Relaxed surfaces of AgIn2SbTe2 (I-4m2)

Miller indices refer to the conventional cell with roughly a = 4.7 Å, c = 19.6 Å. A slab's termination, or an adsorbate's site, needn't be the most stable one. Unless it was free, the lattice is the bulk crystal's, which may come from another functional.

A (001) slab (2 Ag, 4 In, 2 Sb and 4 Te atoms), relaxed in r2SCAN+rVV10 with the first 6 atoms held:
12
Lattice="4.5624 0 0 0 4.5624 0 0 0 32.3618" pbc="T T F"
Sb 0 2.281 12.083
In 0 0 13.72
Te 2.281 0 15.396
Ag 2.281 2.281 16.966
Te 0 2.281 18.536
In 0 0 20.212
Ag 0 0 7.447
Te 2.281 0 8.677
In 2.281 2.281 10.455
Sb 2.281 0 21.824
In 2.281 2.281 23.52
Te 0 2.281 25.14
